Relaxed structures from a DFT study of an adlayer of CH3CH(CH2)CH3 on Al-terminated RuAl(100)

They can include metastable forms and reference structures, such as a clean host or a free molecule. Learned potentials proposed many of the starting structures, and made any amorphous part.

A slab (Al48C24H54Ru36), relaxed in rev-vdW-DF2 with the first 48 atoms held:
162
Lattice="10.7907 0 0 -4.1503 9.9606 0 0 0 27.5" pbc="T T F"
Al 0 0 6
Al 4.15 0.83 6
Al 8.3 1.66 6
Al 1.66 2.49 6
Al 5.81 3.32 6
Al -0.83 4.15 6
Al 3.32 4.98 6
Al 7.471 5.81 6
Al 0.83 6.64 6
Al 4.98 7.471 6
Al -1.66 8.3 6
Al 2.49 9.131 6
Ru 2.075 0.415 7.496
Ru 6.225 1.245 7.496
Ru -0.415 2.075 7.496
Ru 3.735 2.905 7.496
Ru 7.886 3.735 7.496
Ru 1.245 4.565 7.496
Ru 5.395 5.395 7.496
Ru -1.245 6.225 7.496
Ru 2.905 7.056 7.496
Ru 7.055 7.886 7.496
Ru 0.415 8.716 7.496
Ru 4.565 9.546 7.496
Al 0 0 8.993
Al 4.15 0.83 8.993
Al 8.3 1.66 8.993
Al 1.66 2.49 8.993
Al 5.81 3.32 8.993
Al -0.83 4.15 8.993
Al 3.32 4.98 8.993
Al 7.471 5.81 8.993
Al 0.83 6.64 8.993
Al 4.98 7.471 8.993
Al -1.66 8.3 8.993
Al 2.49 9.131 8.993
Ru 2.075 0.415 10.489
Ru 6.225 1.245 10.489
Ru -0.415 2.075 10.489
Ru 3.735 2.905 10.489
Ru 7.886 3.735 10.489
Ru 1.245 4.565 10.489
Ru 5.395 5.395 10.489
Ru -1.245 6.225 10.489
Ru 2.905 7.056 10.489
Ru 7.055 7.886 10.489
Ru 0.415 8.716 10.489
Ru 4.565 9.546 10.489
Al 0.004 0.016 12.007
Al 4.151 0.827 11.974
Al 8.289 1.658 11.991
Al 1.624 2.498 11.981
Al 5.849 3.325 11.969
Al -0.815 4.14 11.99
Al 3.304 4.975 11.956
Al 7.49 5.789 12.002
Al 0.801 6.647 12.003
Al 4.974 7.496 11.964
Al -1.656 8.278 11.978
Al 2.511 9.138 11.969
Ru 2.082 0.419 13.497
Ru 6.217 1.242 13.509
Ru 3.746 2.882 13.466
Ru 1.201 4.599 13.548
Ru 5.412 5.413 13.477
Ru 2.879 7.055 13.487
Ru 7.051 7.869 13.504
Ru 0.42 8.756 13.5
Ru -0.504 2.072 13.608
Ru 7.995 3.705 13.596
Ru -1.26 6.158 13.575
Ru 4.611 9.604 13.56
Al 1.643 2.502 14.726
Al 5.839 3.332 14.713
Al 3.32 4.967 14.709
Al 4.958 7.489 14.749
Al -1.656 8.28 14.734
Al 2.509 9.131 14.761
Al 0.828 6.694 15.028
Al 4.096 0.866 15.077
Al 7.44 5.734 15.062
Al -4.068 9.92 15.079
Al 8.246 1.6 15.2
Al -0.733 4.182 15.259
H 3.427 3.579 16.814
H -0.166 7.952 16.86
H -2.177 8.133 16.876
H 6.756 0.836 17.033
H 1.762 2.978 16.963
H 5.514 3.748 17.05
C 7.325 5.99 17.049
H 6.8 6.966 17.044
C 0.542 7.115 16.963
C 0.264 0.275 17.064
H 0.992 1.105 17.058
C 4.265 1.131 17.087
C 7.616 1.52 17.149
H 5.156 1.774 17.13
H 3.018 6.146 17.147
H 7.15 2.522 17.228
H -0.602 2.705 17.17
H 4.778 5.353 17.229
H 10.101 0.752 17.307
C -0.837 3.778 17.274
H -2.426 6.212 17.324
H 8.863 3.78 17.427
H -0.042 6.303 17.412
H 2.075 8.509 17.425
H 4.621 0.18 17.523
C 2.723 3.105 17.509
C 5.375 4.593 17.751
H 4.551 9.119 17.765
H -1.372 9.385 17.84
C 1.629 7.61 17.911
C -2.158 8.628 17.866
C 3.254 1.78 18.046
H 2.379 1.131 18.14
C 2.751 6.607 18.111
H 6.535 8.422 18.129
C 6.7 5.169 18.173
C -3.51 9.23 18.159
H 2.497 3.821 18.305
H 0.748 4.838 18.329
H 7.372 4.331 18.41
C 8.241 1.167 18.511
H 3.654 7.069 18.535
H 9.25 1.591 18.579
H 4.789 4.218 18.598
C -0.152 4.263 18.587
H -1.863 7.859 18.59
C 4.148 9.613 18.663
H 2.445 5.802 18.796
H 3.129 9.257 18.811
H 0.796 2.31 18.958
H -1.384 6.052 18.967
H 0.341 8.839 19.208
H 5.715 6.742 19.324
C 1.077 8.028 19.285
C 3.805 1.907 19.474
H 4.727 2.499 19.514
C 0.295 3.115 19.5
C -1.031 5.148 19.471
C 6.492 5.974 19.467
H 4.733 9.293 19.536
C -3.485 9.729 19.621
C 7.46 1.72 19.71
H 7.353 2.814 19.673
H 1.557 0.374 19.835
H 6.454 1.28 19.753
H -1.907 4.582 19.817
H 7.408 6.485 19.793
H 0.578 7.169 19.753
H 10.58 0.369 19.884
H 4.042 0.912 19.884
H -0.568 2.677 20.025
H 1.872 8.355 19.973
H 3.067 2.376 20.144
H 0.984 3.489 20.278
H 6.16 5.317 20.288
H -3.451 8.861 20.3
H -0.476 5.458 20.372
H 7.974 1.468 20.654

A slab (Al48C24H54Ru36), relaxed in rev-vdW-DF2 with the first 48 atoms held:
162
Lattice="10.7907 0 0 -4.1503 9.9606 0 0 0 27.5" pbc="T T F"
Al 0 0 6
Al 4.15 0.83 6
Al 8.3 1.66 6
Al 1.66 2.49 6
Al 5.81 3.32 6
Al -0.83 4.15 6
Al 3.32 4.98 6
Al 7.471 5.81 6
Al 0.83 6.64 6
Al 4.98 7.471 6
Al -1.66 8.3 6
Al 2.49 9.131 6
Ru 2.075 0.415 7.496
Ru 6.225 1.245 7.496
Ru -0.415 2.075 7.496
Ru 3.735 2.905 7.496
Ru 7.886 3.735 7.496
Ru 1.245 4.565 7.496
Ru 5.395 5.395 7.496
Ru -1.245 6.225 7.496
Ru 2.905 7.056 7.496
Ru 7.055 7.886 7.496
Ru 0.415 8.716 7.496
Ru 4.565 9.546 7.496
Al 0 0 8.993
Al 4.15 0.83 8.993
Al 8.3 1.66 8.993
Al 1.66 2.49 8.993
Al 5.81 3.32 8.993
Al -0.83 4.15 8.993
Al 3.32 4.98 8.993
Al 7.471 5.81 8.993
Al 0.83 6.64 8.993
Al 4.98 7.471 8.993
Al -1.66 8.3 8.993
Al 2.49 9.131 8.993
Ru 2.075 0.415 10.489
Ru 6.225 1.245 10.489
Ru -0.415 2.075 10.489
Ru 3.735 2.905 10.489
Ru 7.886 3.735 10.489
Ru 1.245 4.565 10.489
Ru 5.395 5.395 10.489
Ru -1.245 6.225 10.489
Ru 2.905 7.056 10.489
Ru 7.055 7.886 10.489
Ru 0.415 8.716 10.489
Ru 4.565 9.546 10.489
Al 0.006 0.01 12.006
Al 4.154 0.833 11.969
Al 8.291 1.687 12.009
Al 1.629 2.495 11.976
Al 5.851 3.326 11.974
Al -0.822 4.136 11.994
Al 3.307 4.973 11.955
Al 7.478 5.796 11.991
Al 0.782 6.644 12.012
Al 4.979 7.493 11.962
Al -1.657 8.265 11.981
Al 2.506 9.136 11.962
Ru 2.099 0.408 13.482
Ru 6.22 1.237 13.496
Ru 3.746 2.884 13.475
Ru 1.206 4.592 13.535
Ru 5.41 5.411 13.477
Ru 2.878 7.051 13.47
Ru 7.051 7.862 13.516
Ru 0.411 8.761 13.501
Ru 4.603 9.601 13.54
Ru -0.481 2.071 13.589
Ru 7.981 3.775 13.641
Ru -1.306 6.13 13.612
Al 1.647 2.492 14.725
Al 5.837 3.321 14.718
Al 3.321 4.969 14.716
Al 4.942 7.496 14.742
Al 2.509 9.123 14.749
Al -1.661 8.272 14.751
Al 0.813 6.671 14.98
Al -4.076 9.93 15.033
Al 4.113 0.882 15.083
Al 8.268 1.631 15.146
Al 7.362 5.805 15.192
Al -0.689 4.113 15.258
H 1.346 0.989 16.845
H 0.009 8.027 16.823
H 6.836 0.731 16.937
H 5.54 5.367 16.901
H 6.039 7.043 16.932
C 0.631 7.127 16.907
H -2.182 7.788 16.906
C 0.476 0.314 16.978
H 2.485 3.408 17.014
H 2.947 5.844 16.968
C 4.387 1.139 17.088
C 7.656 1.458 17.083
H 5.283 1.78 17.054
C 6.431 6.005 17.069
H 7.129 2.417 17.241
H 2.273 8.417 17.205
H -0.338 0.973 17.299
C -0.938 4.163 17.286
H -1.677 4.99 17.302
H 4.881 9.164 17.337
H 9.244 3.26 17.445
H 0.011 6.39 17.422
H -1.282 9.284 17.379
H 4.769 0.181 17.486
H 4.175 3.751 17.465
C 1.826 7.544 17.744
C -2.029 8.548 17.704
C 3.244 3.264 17.807
C 2.908 6.485 17.868
H 3.904 6.918 18.01
H 6.682 8.46 18.021
C 3.482 1.8 18.136
C -3.333 9.23 18.051
H 2.506 1.303 18.151
H 0.92 4.841 18.201
C 4.441 9.483 18.294
C 8.36 1.015 18.369
H 7.706 3.836 18.397
H 3.48 8.991 18.403
H 9.319 1.535 18.468
H 0.773 2.296 18.492
C -0.006 4.344 18.522
C 6.846 5.836 18.547
H -1.593 7.99 18.545
H 2.886 3.813 18.685
H 5.955 3.881 18.72
H 2.711 5.826 18.725
H 7.84 6.286 18.689
C 6.919 4.37 18.928
H 0.683 8.825 19.111
H 5.068 9.149 19.124
C 0.394 3.038 19.198
C 1.417 8.01 19.151
H -0.954 6.192 19.282
H 5.637 7.501 19.381
C -3.269 9.713 19.514
H 6.606 0.777 19.643
C 4.035 1.701 19.564
C -0.642 5.199 19.63
C 5.904 6.464 19.589
H 1.754 0.387 19.709
C 7.596 1.25 19.681
H 4.983 2.245 19.665
H -0.467 2.602 19.728
H 4.972 5.883 19.667
H 0.957 7.171 19.687
H -0.009 0.322 19.81
H 2.273 8.348 19.756
H 4.213 0.658 19.864
H 7.465 2.306 19.926
H 1.171 3.218 19.959
H 7.105 4.269 20.009
H -1.524 4.691 20.043
H -3.189 8.839 20.182
H 3.323 2.137 20.285
H 8.15 0.785 20.515
H 0.07 5.341 20.461
H 6.387 6.435 20.579

A slab (Al48C24H54Ru36), relaxed in rev-vdW-DF2 with the first 48 atoms held:
162
Lattice="10.7907 0 0 -4.1503 9.9606 0 0 0 27.5" pbc="T T F"
Al 0 0 6
Al 4.15 0.83 6
Al 8.3 1.66 6
Al 1.66 2.49 6
Al 5.81 3.32 6
Al -0.83 4.15 6
Al 3.32 4.98 6
Al 7.471 5.81 6
Al 0.83 6.64 6
Al 4.98 7.471 6
Al -1.66 8.3 6
Al 2.49 9.131 6
Ru 2.075 0.415 7.496
Ru 6.225 1.245 7.496
Ru -0.415 2.075 7.496
Ru 3.735 2.905 7.496
Ru 7.886 3.735 7.496
Ru 1.245 4.565 7.496
Ru 5.395 5.395 7.496
Ru -1.245 6.225 7.496
Ru 2.905 7.056 7.496
Ru 7.055 7.886 7.496
Ru 0.415 8.716 7.496
Ru 4.565 9.546 7.496
Al 0 0 8.993
Al 4.15 0.83 8.993
Al 8.3 1.66 8.993
Al 1.66 2.49 8.993
Al 5.81 3.32 8.993
Al -0.83 4.15 8.993
Al 3.32 4.98 8.993
Al 7.471 5.81 8.993
Al 0.83 6.64 8.993
Al 4.98 7.471 8.993
Al -1.66 8.3 8.993
Al 2.49 9.131 8.993
Ru 2.075 0.415 10.489
Ru 6.225 1.245 10.489
Ru -0.415 2.075 10.489
Ru 3.735 2.905 10.489
Ru 7.886 3.735 10.489
Ru 1.245 4.565 10.489
Ru 5.395 5.395 10.489
Ru -1.245 6.225 10.489
Ru 2.905 7.056 10.489
Ru 7.055 7.886 10.489
Ru 0.415 8.716 10.489
Ru 4.565 9.546 10.489
Al -1.67 8.3 11.944
Al 10.764 0.008 11.973
Al 4.147 0.871 11.964
Al 8.317 1.659 11.973
Al 1.673 2.489 11.983
Al 5.801 3.332 12.011
Al -0.818 4.15 12.002
Al 3.322 5.005 11.98
Al 7.434 5.793 11.984
Al 0.861 6.611 11.976
Al 4.988 7.447 12.007
Al 2.499 9.116 11.987
Ru 0.421 8.716 13.441
Ru 2.06 0.427 13.481
Ru 6.237 1.249 13.494
Ru -0.387 2.119 13.535
Ru 7.875 3.72 13.523
Ru -1.249 6.22 13.475
Ru 7.046 7.886 13.5
Ru 4.519 9.515 13.532
Ru 3.717 3.019 13.586
Ru 1.317 4.501 13.557
Ru 5.321 5.349 13.633
Ru 2.968 7.048 13.567
Al 4.142 0.861 14.685
Al 0.849 6.622 14.712
Al -1.657 8.307 14.721
Al 10.762 0.017 14.766
Al 8.324 1.648 14.774
Al 7.45 5.791 14.768
Al -0.807 4.202 14.998
Al 2.412 9.079 15.029
Al 1.637 2.397 15.114
Al 5.84 3.242 15.144
Al 5.07 7.527 15.092
Al 3.312 5.068 15.29
H 7.65 4.533 16.704
H -0.708 8.487 16.713
H 7.358 6.33 16.839
H 5.827 0.412 16.937
H 3.157 1.984 16.934
C -0.73 4.428 16.986
C 2.068 9.341 16.992
C 2.093 2.273 17.073
H 1.754 5.337 17.138
H -1.123 6.539 17.138
C 5.105 7.719 17.099
H 7.914 1.813 17.172
H 4.467 3.153 17.192
C 5.555 3.31 17.166
H 0.323 4.426 17.289
C 7.827 5.437 17.307
C 2.844 5.478 17.27
H 2.947 6.571 17.273
H 4.03 7.852 17.268
H 2.152 3.314 17.407
H -1.14 3.501 17.398
H 5.639 4.383 17.395
H 5.936 9.701 17.431
H 3.713 0.073 17.528
H 5.307 6.708 17.471
H 3.047 9.46 17.476
C -1.477 5.606 17.612
H -2.908 8.118 17.607
C -0.333 8.946 17.648
H 1.198 7.464 17.707
H 1.494 0.386 17.859
C 1.111 8.549 17.904
H -0.586 1.676 18.019
C 5.818 8.745 17.994
C 1.575 1.418 18.23
C 7.631 2.148 18.193
H 7.227 5.291 18.215
H 5.614 1.495 18.28
C 6.148 2.455 18.311
H 8.23 3.034 18.431
C 7.185 8.26 18.444
H -0.997 8.621 18.456
H 3.515 3.913 18.637
C 3.191 4.958 18.703
C 0.212 1.847 18.75
H 7.932 1.355 18.889
H 0.21 2.91 19.011
H 5.261 5.688 19.011
H 7.057 7.3 18.961
C -1.278 5.752 19.13
H 3.98 9.245 19.105
H 3.586 1.291 19.151
H 1.108 4.484 19.2
H -3.145 8.95 19.164
C 5.04 9.049 19.287
C 2.534 1.421 19.436
H -0.259 6.066 19.371
C 1.395 8.751 19.404
C 4.265 5.731 19.462
H 3.966 6.78 19.538
H -1.467 4.793 19.641
C 1.973 4.997 19.628
H -1.963 6.498 19.559
H -0.031 1.301 19.67
C 5.927 2.989 19.736
H 2.361 8.319 19.696
H 1.409 9.82 19.668
H 1.687 6.039 19.833
H 5.453 9.912 19.817
H 6.463 3.937 19.902
H 2.454 2.372 19.983
H 4.868 3.15 19.965
H 5.115 8.197 19.975
H 0.618 8.268 20.019
H 2.276 0.617 20.147
H 6.319 2.263 20.469
H 4.354 5.335 20.486
H 2.2 4.527 20.599

A slab (Al48C28H63Ru36), relaxed in rev-vdW-DF2 with the first 48 atoms held:
175
Lattice="10.7907 0 0 -4.1503 9.9606 0 0 0 27.5" pbc="T T F"
Al 0 0 6
Al 4.15 0.83 6
Al 8.3 1.66 6
Al 1.66 2.49 6
Al 5.81 3.32 6
Al -0.83 4.15 6
Al 3.32 4.98 6
Al 7.471 5.81 6
Al 0.83 6.64 6
Al 4.98 7.471 6
Al -1.66 8.3 6
Al 2.49 9.131 6
Ru 2.075 0.415 7.496
Ru 6.225 1.245 7.496
Ru -0.415 2.075 7.496
Ru 3.735 2.905 7.496
Ru 7.886 3.735 7.496
Ru 1.245 4.565 7.496
Ru 5.395 5.395 7.496
Ru -1.245 6.225 7.496
Ru 2.905 7.056 7.496
Ru 7.055 7.886 7.496
Ru 0.415 8.716 7.496
Ru 4.565 9.546 7.496
Al 0 0 8.993
Al 4.15 0.83 8.993
Al 8.3 1.66 8.993
Al 1.66 2.49 8.993
Al 5.81 3.32 8.993
Al -0.83 4.15 8.993
Al 3.32 4.98 8.993
Al 7.471 5.81 8.993
Al 0.83 6.64 8.993
Al 4.98 7.471 8.993
Al -1.66 8.3 8.993
Al 2.49 9.131 8.993
Ru 2.075 0.415 10.489
Ru 6.225 1.245 10.489
Ru -0.415 2.075 10.489
Ru 3.735 2.905 10.489
Ru 7.886 3.735 10.489
Ru 1.245 4.565 10.489
Ru 5.395 5.395 10.489
Ru -1.245 6.225 10.489
Ru 2.905 7.056 10.489
Ru 7.055 7.886 10.489
Ru 0.415 8.716 10.489
Ru 4.565 9.546 10.489
Al 0.025 0.008 11.977
Al 4.13 0.827 12.009
Al 8.294 1.664 11.973
Al 1.612 2.487 12.036
Al 5.795 3.304 11.958
Al -0.799 4.118 11.99
Al 3.319 4.938 11.973
Al 7.488 5.821 11.958
Al 0.833 6.639 11.975
Al 4.974 7.518 11.964
Al -1.675 8.326 12
Al 2.517 9.127 11.981
Ru 5.385 5.406 13.434
Ru 6.23 1.239 13.51
Ru 3.679 2.849 13.54
Ru 7.899 3.701 13.501
Ru -1.205 6.233 13.485
Ru 2.901 6.992 13.483
Ru 7.051 7.946 13.513
Ru 0.396 8.725 13.483
Ru 2.042 0.442 13.627
Ru -0.467 1.956 13.623
Ru 1.315 4.602 13.567
Ru 4.627 9.665 13.606
Al 5.779 3.325 14.7
Al -0.792 4.129 14.721
Al 7.48 5.812 14.682
Al 4.973 7.487 14.699
Al 2.498 9.104 14.725
Al 0.839 6.736 15.018
Al -1.649 8.258 14.974
Al 4.202 0.749 15.081
Al 1.601 2.526 15.1
Al 3.428 4.924 15.075
Al 8.158 1.73 15.247
Al 6.662 9.901 15.335
H -0.757 4.775 16.54
H 7.056 6.568 16.54
H 3.112 8.553 16.495
H 3.985 7.132 16.633
H 1.777 9.851 16.577
H 7.881 4.97 16.825
H 3.971 2.085 16.88
H -1.003 2.998 16.873
H 5.168 4.374 16.869
H 2.21 6.337 16.931
C -1.898 8.114 16.945
H 7.312 3.26 17.049
C 4.091 4.629 17.025
C 1.252 6.87 16.988
H 2.936 0.713 17.097
C 3.995 1.008 17.102
C 1.422 2.574 17.122
H -2.879 8.576 17.092
C 2.388 9.102 17.122
H 6.524 1.733 17.245
H 1.391 4.647 17.212
C 7.665 5.966 17.248
H -1.03 6.235 17.184
C 7.524 2.193 17.254
C -0.623 3.947 17.273
H 5.282 9.196 17.341
H 9.775 0.912 17.408
H 0.827 1.694 17.384
H 3.619 3.701 17.352
H 5.57 6.969 17.411
H -1.174 8.789 17.402
C 6.13 9.895 17.402
H 2.387 2.415 17.593
H 0.614 6.215 17.581
C -1.876 6.754 17.621
C 4.498 6.977 17.6
C 0.831 3.841 17.693
C 1.447 8.13 17.819
H 0.476 8.631 17.844
H 3.041 9.688 17.766
H -1.291 4.246 18.083
H 6.984 5.781 18.086
C 4.01 5.661 18.156
H 4.29 7.835 18.237
H 2.946 5.772 18.398
H 5.481 0.428 18.596
C 4.502 0.909 18.573
H 9.222 2.139 18.593
H 5.328 2.938 18.63
H -2.884 9.443 18.6
C 8.132 2.141 18.706
C -3.934 9.681 18.799
H 7.784 4.3 19.041
C -1.634 6.75 19.137
H 6.396 7.545 19.123
C 4.665 2.284 19.201
C 0.968 4.089 19.209
H 4.057 9.952 19.206
H 0.832 1.746 19.341
H 3.681 2.767 19.271
C 1.837 7.888 19.294
H -0.822 9.11 19.263
H 5.739 5.115 19.433
H 0.839 5.159 19.428
H -0.659 7.188 19.37
H 2.88 7.589 19.433
C 4.677 5.382 19.514
H -1.63 5.731 19.548
C 3.594 0.165 19.556
C 7.809 0.934 19.592
C 7.823 3.361 19.595
H 1.96 3.792 19.582
C 6.321 8.508 19.631
H 2.669 0.734 19.692
H 1.221 7.097 19.742
H -2.392 7.321 19.682
H 6.735 0.829 19.763
C 0.288 0.907 19.768
H 0.213 3.554 19.799
H 5.274 8.652 19.93
H 1.683 8.792 19.897
H 10.103 1.258 20.112
H 6.868 3.253 20.121
H 4.175 4.576 20.059
H 4.613 6.283 20.144
H 5.052 2.201 20.229
H 8.604 3.462 20.369
H 4.085 0.107 20.542
H 8.26 1.081 20.586
H 6.901 8.429 20.565
H 0.837 0.59 20.67

A slab (Al48C28H63Ru36), relaxed in rev-vdW-DF2 with the first 48 atoms held:
175
Lattice="10.7907 0 0 -4.1503 9.9606 0 0 0 27.5" pbc="T T F"
Al 0 0 6
Al 4.15 0.83 6
Al 8.3 1.66 6
Al 1.66 2.49 6
Al 5.81 3.32 6
Al -0.83 4.15 6
Al 3.32 4.98 6
Al 7.471 5.81 6
Al 0.83 6.64 6
Al 4.98 7.471 6
Al -1.66 8.3 6
Al 2.49 9.131 6
Ru 2.075 0.415 7.496
Ru 6.225 1.245 7.496
Ru -0.415 2.075 7.496
Ru 3.735 2.905 7.496
Ru 7.886 3.735 7.496
Ru 1.245 4.565 7.496
Ru 5.395 5.395 7.496
Ru -1.245 6.225 7.496
Ru 2.905 7.056 7.496
Ru 7.055 7.886 7.496
Ru 0.415 8.716 7.496
Ru 4.565 9.546 7.496
Al 0 0 8.993
Al 4.15 0.83 8.993
Al 8.3 1.66 8.993
Al 1.66 2.49 8.993
Al 5.81 3.32 8.993
Al -0.83 4.15 8.993
Al 3.32 4.98 8.993
Al 7.471 5.81 8.993
Al 0.83 6.64 8.993
Al 4.98 7.471 8.993
Al -1.66 8.3 8.993
Al 2.49 9.131 8.993
Ru 2.075 0.415 10.489
Ru 6.225 1.245 10.489
Ru -0.415 2.075 10.489
Ru 3.735 2.905 10.489
Ru 7.886 3.735 10.489
Ru 1.245 4.565 10.489
Ru 5.395 5.395 10.489
Ru -1.245 6.225 10.489
Ru 2.905 7.056 10.489
Ru 7.055 7.886 10.489
Ru 0.415 8.716 10.489
Ru 4.565 9.546 10.489
Al 2.48 9.146 11.948
Al -0.005 0.047 11.965
Al 4.156 0.874 11.966
Al 8.347 1.683 12.005
Al 1.675 2.499 12.008
Al 5.824 3.328 11.996
Al -0.836 4.146 12.011
Al 3.287 4.977 12.001
Al 7.475 5.763 11.988
Al 0.825 6.592 12.002
Al 4.971 7.445 11.951
Al -1.67 8.28 11.973
Ru 7.053 7.878 13.429
Ru 0.361 8.708 13.445
Ru 2.072 0.416 13.491
Ru 6.267 1.303 13.501
Ru 5.374 5.329 13.545
Ru -1.222 6.189 13.533
Ru 2.878 7.051 13.465
Ru 4.561 9.559 13.477
Ru -0.351 2.183 13.628
Ru 3.73 2.994 13.575
Ru 7.918 3.671 13.623
Ru 1.222 4.492 13.658
Al -0.005 0.02 14.72
Al 4.169 0.847 14.682
Al 7.479 5.791 14.749
Al 4.964 7.469 14.691
Al 2.446 9.141 14.688
Al 0.828 6.709 14.968
Al -1.699 8.264 14.984
Al 8.358 1.575 15.085
Al 3.287 5.134 15.101
Al 1.812 2.41 15.246
Al 5.8 3.251 15.172
Al -0.828 4.157 15.296
H 5.691 0.141 16.529
H -3.529 8.473 16.561
H 2.537 8.56 16.575
H 7.054 6.375 16.673
H -2.096 5.592 16.827
H 5.237 7.085 16.773
H -0.052 0.689 16.942
C 0.579 7.023 16.926
C -2.466 8.441 16.872
H 3.027 1.005 16.956
H 5.909 4.68 17.02
C 8.188 1.334 17.088
H 3.53 2.665 17.091
C 3.246 5.255 17.115
H -0.388 6.534 17.071
C 1.811 9.212 17.119
H 7.107 1.391 17.217
C 2.637 2.028 17.161
H -0.302 2.778 17.242
C 6.13 3.611 17.166
H 7.228 3.553 17.16
H 4.454 9.193 17.196
H -2.236 9.461 17.194
H -0.284 8.961 17.283
C -0.401 3.868 17.362
H 0.64 4.229 17.351
H 3.926 4.447 17.387
H 2.255 4.847 17.354
C 7.891 6.126 17.361
H 1.282 6.362 17.435
H 8.565 2.256 17.545
C 0.613 8.406 17.592
C 8.801 0.129 17.807
C 4.988 6.889 17.841
H 2.914 7.287 17.772
C 10.287 0.335 17.893
H 2.397 9.601 17.941
C 3.565 6.448 18.027
C -2.387 7.399 17.992
H 7.461 5.42 18.064
H 5.66 6.104 18.18
H -1.337 7.227 18.222
H 6.669 9.406 18.217
H 4.909 1.243 18.257
H 5.218 7.798 18.391
H 0.977 2.132 18.469
H -0.309 1.113 18.627
C 2.051 2.032 18.612
C 5.592 3.279 18.58
H 4.564 3.646 18.599
H 8.752 4.491 18.645
C -1.006 4.17 18.787
H -1.786 9.822 18.839
C 5.504 1.818 18.975
H 0.114 6.058 18.959
H 6.494 1.37 19.076
H 2.206 4.153 19.112
C 0.646 8.407 19.138
C 4.213 9.779 19.273
C 2.286 0.765 19.44
H 8.988 2.234 19.447
C -2.997 7.612 19.4
H 6.747 7.924 19.425
H 3.315 9.157 19.365
C 3.399 6.211 19.544
H 1.485 7.807 19.511
H 0.776 9.428 19.515
C 2.397 3.18 19.553
H 6.333 5.088 19.648
C -0.298 5.273 19.585
H -0.266 8.013 19.597
C 6.295 3.996 19.748
C -1.122 3.011 19.787
H 2.365 5.986 19.827
H 5.017 9.242 19.802
H 8.182 0.727 19.858
H 3.433 3.142 19.906
H 7.317 3.626 19.886
H 4.03 5.384 19.89
H 7.85 6.654 19.94
H 3.206 0.841 20.034
H 5.019 1.731 19.96
H -0.153 2.558 20.033
H -2.425 8.336 19.989
H 3.707 7.11 20.1
H 1.457 0.624 20.155
H 0.527 4.854 20.175
H -0.994 5.731 20.305
H 1.773 3.092 20.458
H 9.264 3.406 20.735
H 5.75 3.788 20.685
